Relaxed structures from a DFT study of one Zr atom on free-standing monolayer 1H-WS2 with one W vacancy

They can include metastable forms and reference structures, such as a clean host or a free molecule. Learned potentials proposed many of the starting structures, and made any amorphous part.

A slab (S54W26Zr), relaxed in r2SCAN+rVV10:
81
Lattice="14.2655 8.2362 0 -14.2655 8.2362 0 0 0 17" pbc="T T F"
S -0.001 1.964 6.929
S -4.75 4.573 6.936
S -1.598 4.639 6.932
S 1.595 4.638 6.931
S 4.748 4.573 6.936
S 7.901 4.561 6.934
S -12.563 7.257 6.919
S -9.454 7.297 6.932
S -6.326 7.312 6.933
S -3.172 7.341 6.933
S -0.001 7.35 6.933
S 3.17 7.34 6.933
S 6.324 7.312 6.933
S 9.452 7.297 6.933
S 12.563 7.258 6.923
S -7.931 10.06 6.935
S -4.773 10.057 6.931
S -1.591 10.073 6.936
S 1.589 10.073 6.936
S 4.77 10.057 6.931
S 7.929 10.06 6.935
S -3.208 12.777 6.938
S -0.001 12.808 6.944
S 3.206 12.776 6.937
S 6.362 12.797 6.933
S -3.163 1.825 6.953
S 3.16 1.825 6.953
W 4.748 2.74 8.5
W -1.594 2.83 8.501
W 1.591 2.83 8.5
W -6.327 5.484 8.5
W -3.181 5.519 8.5
W -0.001 5.53 8.5
W 3.178 5.519 8.5
W 6.325 5.484 8.5
W 9.477 5.47 8.501
W -11.022 8.2 8.5
W -7.9 8.23 8.5
W -4.757 8.238 8.5
W 4.755 8.237 8.5
W 7.898 8.229 8.501
W 11.02 8.2 8.501
W -1.588 8.252 8.5
W 1.585 8.252 8.5
W -6.353 10.971 8.501
W -3.195 10.961 8.501
W -0.001 10.985 8.5
W 3.192 10.961 8.5
W 6.351 10.971 8.5
W 9.515 10.976 8.501
W -1.623 13.684 8.501
W 1.622 13.684 8.5
W 4.786 13.706 8.5
Zr -0.001 16.455 8.501
S -3.163 1.825 10.048
S 3.16 1.825 10.047
S -0.001 1.964 10.072
S -4.75 4.574 10.065
S -1.598 4.639 10.069
S 1.595 4.639 10.069
S 4.748 4.573 10.065
S 7.901 4.561 10.067
S -12.564 7.257 10.079
S -9.454 7.297 10.068
S -6.326 7.312 10.068
S -3.172 7.341 10.068
S -0.001 7.35 10.068
S 3.17 7.34 10.068
S 6.324 7.312 10.068
S 9.452 7.297 10.068
S 12.562 7.258 10.081
S -7.931 10.06 10.065
S -4.773 10.057 10.07
S -1.591 10.073 10.065
S 1.589 10.073 10.064
S 4.771 10.057 10.07
S 7.928 10.06 10.065
S -3.208 12.777 10.064
S -0.001 12.808 10.057
S 3.206 12.777 10.063
S 6.362 12.797 10.067

A slab (S54W26Zr, net moment 2 μB), relaxed in r2SCAN+rVV10:
81
Lattice="14.2655 8.2362 0 -14.2655 8.2362 0 0 0 17" pbc="T T F"
S 3.172 1.831 6.943
S -0.005 1.963 6.92
S -7.902 4.563 6.933
S -4.748 4.575 6.935
S -1.595 4.636 6.932
S 1.596 4.625 6.937
S 4.745 4.576 6.936
S 7.899 4.561 6.933
S -9.463 7.306 6.937
S -6.325 7.311 6.931
S -3.171 7.339 6.933
S 0 7.348 6.933
S 3.169 7.339 6.931
S 6.321 7.312 6.932
S 9.449 7.299 6.931
S 12.564 7.254 6.929
S -7.93 10.058 6.936
S -4.773 10.055 6.932
S -1.588 10.073 6.936
S 1.587 10.073 6.935
S 4.77 10.057 6.933
S 7.929 10.061 6.936
S -3.221 12.77 6.931
S 3.218 12.773 6.932
S 1.698 15.487 6.921
S -3.162 1.825 6.953
S -0.001 12.822 6.953
Zr 0.014 0.008 8.5
W -4.748 2.742 8.5
W 4.751 2.743 8.5
W -1.592 2.827 8.5
W 1.602 2.799 8.5
W -9.477 5.473 8.5
W -6.326 5.485 8.5
W -3.179 5.517 8.5
W 0.001 5.529 8.5
W 3.175 5.521 8.5
W 6.325 5.484 8.5
W 9.475 5.471 8.5
W -11.041 8.224 8.5
W -7.897 8.226 8.5
W -4.757 8.234 8.5
W 4.752 8.236 8.5
W 7.895 8.23 8.5
W 11.018 8.2 8.5
W -1.587 8.251 8.5
W 1.587 8.251 8.5
W -6.354 10.972 8.5
W -3.191 10.959 8.5
W 0.001 10.99 8.5
W 3.188 10.962 8.5
W 6.352 10.972 8.5
W -1.657 13.678 8.5
W 1.653 13.68 8.5
S -3.162 1.825 10.047
S -0.001 12.822 10.047
S 3.172 1.831 10.057
S -0.005 1.963 10.08
S -7.902 4.563 10.067
S -4.749 4.575 10.065
S -1.595 4.637 10.067
S 1.596 4.625 10.063
S 4.746 4.576 10.064
S 7.899 4.561 10.067
S -9.463 7.306 10.063
S -6.325 7.311 10.069
S -3.171 7.338 10.067
S 0 7.348 10.067
S 3.169 7.339 10.069
S 6.321 7.312 10.068
S 9.449 7.299 10.069
S 12.564 7.254 10.071
S -7.93 10.058 10.064
S -4.773 10.055 10.067
S -1.587 10.073 10.064
S 1.587 10.073 10.065
S 4.769 10.057 10.067
S 7.93 10.061 10.064
S -3.221 12.77 10.069
S 3.218 12.773 10.068
S 1.698 15.487 10.079
